Relaxed crystal structures

Li2H3IO6 (P63), relaxed in r2SCAN+rVV10:
{"group": "P6_3", "cell": {"a": 5.225, "c": 9.122}, "sites": [["I", "2b", "1/3", "2/3", 0.25], ["Li", "2a", 0, 0, 0.2519], ["Li", "2b", "2/3", "1/3", 0.2551], ["O", "6c", 0.641, 0.6718, 0.3721], ["O", "6c", 0.028, 0.6627, 0.1494], ["H", "6c", 0.6189, 0.6461, 0.4827]]}

Li2H3IO6 (P21/m), relaxed in r2SCAN+rVV10:
{"group": "P2_1/m", "cell": {"a": 5.198, "b": 9.134, "c": 4.986, "beta": 114.11}, "sites": [["I", "2e", 0.2372, 0.25, 0.9862], ["Li", "4f", 0.2604, 0.582, 0.0015], ["O", "2e", 0.6396, 0.25, 0.2314], ["O", "4f", 0.1858, 0.4031, 0.2312], ["O", "2e", 0.8525, 0.25, 0.7879], ["O", "4f", 0.3089, 0.3989, 0.7811], ["H", "2e", 0.7092, 0.25, 0.455], ["H", "4f", 0.2429, 0.3862, 0.45]]}

Li2Ge(OH)6 (P-3), relaxed in r2SCAN+rVV10:
{"group": "P-3", "cell": {"a": 5.223, "c": 4.518}, "sites": [["Ge", "1a", 0, 0, 0], ["Li", "2d", "1/3", "2/3", 0.052], ["O", "6g", 0.009, 0.3085, 0.7706], ["H", "6g", 0.1436, 0.356, 0.6049]]}

Li2H4TeO6 (C2/m), relaxed in r2SCAN+rVV10:
{"group": "C2/m", "cell": {"a": 5.268, "b": 9.186, "c": 4.483, "beta": 99.41}, "sites": [["Te", "2a", 0, 0, 0], ["Li", "4g", 0, 0.3432, 0], ["O", "4i", 0.7407, 0, 0.2402], ["O", "8j", 0.1914, 0.1561, 0.2386], ["H", "8j", 0.2208, 0.1228, 0.4521]]}

LiOH·H2O (C2221), relaxed in r2SCAN+rVV10:
{"group": "C222_1", "cell": {"a": 3.12, "b": 8.434, "c": 6.677}, "sites": [["Li", "4b", 0, 0.1216, 0.25], ["O", "4a", 0.0741, 0, 0], ["H", "4a", 0.3847, 0, 0], ["O", "4b", 0, 0.7597, 0.25], ["H", "8c", 0.5164, 0.3375, 0.1365]]}

LiOH·H2O (Ama2), relaxed in r2SCAN+rVV10:
{"group": "Ama2", "cell": {"a": 6.703, "b": 8.406, "c": 3.122}, "sites": [["Li", "4b", 0.25, 0.1213, 0], ["O", "4a", 0, 0, 0.0684], ["H", "4a", 0, 0, 0.3787], ["O", "4b", 0.25, 0.2594, 0.4971], ["H", "8c", 0.1366, 0.3373, 0.5126]]}

LiCl·H2O (Cmcm), relaxed in r2SCAN+rVV10:
{"group": "Cmcm", "cell": {"a": 3.496, "b": 9.027, "c": 8.09}, "sites": [["Li", "4c", 0, 0.1302, 0.25], ["Cl", "4a", 0, 0, 0], ["O", "4c", 0, 0.7421, 0.25], ["H", "8f", 0, 0.8107, 0.1556]]}

LiCl·H2O (Pmma), relaxed in r2SCAN+rVV10:
{"group": "Pmma", "cell": {"a": 7.786, "b": 3.652, "c": 4.009}, "sites": [["Li", "2e", 0.25, 0, 0.3355], ["O", "2f", 0.25, 0.5, 0.546], ["H", "4j", 0.1518, 0.5, 0.6975], ["Cl", "2a", 0, 0, 0]]}

Li3Sb(OH)6F2 (R-3m), relaxed in r2SCAN+rVV10:
{"group": "R-3m", "cell": {"a": 6.106, "c": 13.368}, "sites": [["Sb", "3a", 0, 0, 0], ["Li", "9e", 0.5, 0, 0], ["F", "6c", 0, 0, 0.2521], ["O", "18h", 0.1572, 0.8428, 0.0803], ["H", "18h", 0.1326, 0.8674, 0.1506]]}

Li3Sb(OH)6F2 (C2/m), relaxed in r2SCAN+rVV10:
{"group": "C2/m", "cell": {"a": 8.9, "b": 6.179, "c": 6.382, "beta": 125.43}, "sites": [["Li", "2a", 0, 0, 0], ["Li", "4f", 0.25, 0.25, 0.5], ["Sb", "2b", 0, 0.5, 0], ["O", "4i", 0.2352, 0, 0.7034], ["O", "8j", 0.0302, 0.2697, 0.8121], ["H", "4i", 0.1516, 0, 0.7542], ["H", "8j", 0.1101, 0.3296, 0.7655], ["F", "4i", 0.2647, 0, 0.2914]]}

Li2H4TeO6 (C2/c), relaxed in r2SCAN+rVV10:
{"group": "C2/c", "cell": {"a": 5.279, "b": 9.153, "c": 8.888, "beta": 94.55}, "sites": [["Te", "4e", 0, 0.9743, 0.25], ["Li", "4e", 0, 0.2937, 0.25], ["Li", "4e", 0, 0.6358, 0.25], ["O", "8f", 0.8596, 0.1156, 0.3703], ["O", "8f", 0.3278, 0.959, 0.3687], ["O", "8f", 0.8684, 0.812, 0.368], ["H", "8f", 0.2926, 0.9386, 0.4752], ["H", "8f", 0.9376, 0.8255, 0.4741]]}

Li2H4TeO6 (P1), relaxed in r2SCAN+rVV10:
{"group": "P1", "cell": {"a": 5.253, "b": 5.291, "c": 5.139, "alpha": 113.13, "beta": 94.39, "gamma": 119.99}, "sites": [["Te", "1a", 0, 0, 0], ["Li", "1a", 0.3249, 0.6465, 0.0256], ["Li", "1a", 0.6649, 0.3183, 0.0013], ["O", "1a", 0.077, 0.4163, 0.252], ["O", "1a", 0.3881, 0.1095, 0.2398], ["O", "1a", 0.7775, 0.7966, 0.2284], ["O", "1a", 0.207, 0.1501, 0.7587], ["O", "1a", 0.5831, 0.8512, 0.7837], ["O", "1a", 0.9061, 0.5477, 0.7627], ["H", "1a", 0.4017, 0.1742, 0.4491], ["H", "1a", 0.9323, 0.9348, 0.4395], ["H", "1a", 0.9554, 0.5069, 0.5734], ["H", "1a", 0.4734, 0.6935, 0.5666]]}

Li2H4TeO6 (C2/m), relaxed in r2SCAN+rVV10:
{"group": "C2/m", "cell": {"a": 5.348, "b": 8.076, "c": 5.39, "beta": 105.45}, "sites": [["Te", "2a", 0, 0, 0], ["Li", "4i", 0.3022, 0, 0.5986], ["O", "4i", 0.325, 0, 0.2445], ["O", "8j", 0.869, 0.1538, 0.2172], ["H", "8j", 0.9007, 0.2726, 0.2043]]}

Li3Sb(OH)6Cl2 (R-3m), relaxed in r2SCAN+rVV10:
{"group": "R-3m", "cell": {"a": 6.336, "c": 16.206}, "sites": [["Sb", "3a", 0, 0, 0], ["Li", "9e", 0.5, 0, 0], ["Cl", "6c", 0, 0, 0.2273], ["O", "18h", 0.1565, 0.8435, 0.0623], ["H", "18h", 0.1401, 0.8599, 0.1212]]}

Li3Sb(OH)6Cl2 (R-3m), relaxed in r2SCAN:
{"group": "R-3m", "cell": {"a": 6.385, "c": 16.376}, "sites": [["Li", "9d", 0.5, 0, 0.5], ["Sb", "3b", 0, 0, 0.5], ["O", "18h", 0.1553, 0.8447, 0.5617], ["H", "18h", 0.1391, 0.8609, 0.6201], ["Cl", "6c", 0, 0, 0.2723]]}

Li3Sb(OH)6Cl2 (P63mc), relaxed in r2SCAN+rVV10:
{"group": "P6_3mc", "cell": {"a": 6.294, "c": 10.732}, "sites": [["Sb", "2b", "1/3", "2/3", 0.0078], ["Li", "6c", 0.8352, 0.1648, -0.007], ["Cl", "2b", "1/3", "2/3", 0.659], ["Cl", "2a", 0, 0, 0.8298], ["O", "6c", 0.172, 0.828, 0.0924], ["O", "6c", 0.4882, 0.5118, 0.9082], ["H", "6c", 0.1594, 0.8406, 0.182], ["H", "6c", 0.4668, 0.5332, 0.82]]}

Li3Sb(OH)6Cl2 (P321), relaxed in r2SCAN+rVV10:
{"group": "P321", "cell": {"a": 6.461, "c": 5.55}, "sites": [["Sb", "1a", 0, 0, 0], ["Li", "3f", 0.3143, 0, 0.5], ["Cl", "2d", "1/3", "2/3", 0.3312], ["O", "6g", 0.2834, 0.1486, 0.2141], ["H", "6g", 0.3681, 0.3214, 0.2024]]}

Li3Sb(OH)6Cl2 (C2), relaxed in r2SCAN+rVV10:
{"group": "C2", "cell": {"a": 12.661, "b": 5.99, "c": 5.13, "beta": 91.22}, "sites": [["Li", "2a", 0, 0, 0], ["Li", "4c", 0.1585, 0.3944, 0.0192], ["Sb", "2b", 0, 0.5635, 0.5], ["O", "4c", 0.0608, 0.3165, 0.2839], ["O", "4c", 0.0629, 0.7935, 0.2691], ["O", "4c", 0.1259, 0.5691, 0.7279], ["H", "4c", 0.0929, 0.2112, 0.4066], ["H", "4c", 0.1389, 0.7968, 0.2941], ["H", "4c", 0.1479, 0.7244, 0.7532], ["Cl", "4c", 0.188, 0.0596, 0.7949]]}

LiCl·H2O (Pmma), relaxed in r2SCAN+rVV10:
{"group": "Pmma", "cell": {"a": 5.747, "b": 3.785, "c": 5.018}, "sites": [["Li", "2a", 0, 0, 0], ["O", "2e", 0.25, 0, 0.2782], ["H", "4k", 0.25, 0.2, 0.4014], ["Cl", "2f", 0.25, 0.5, 0.7738]]}
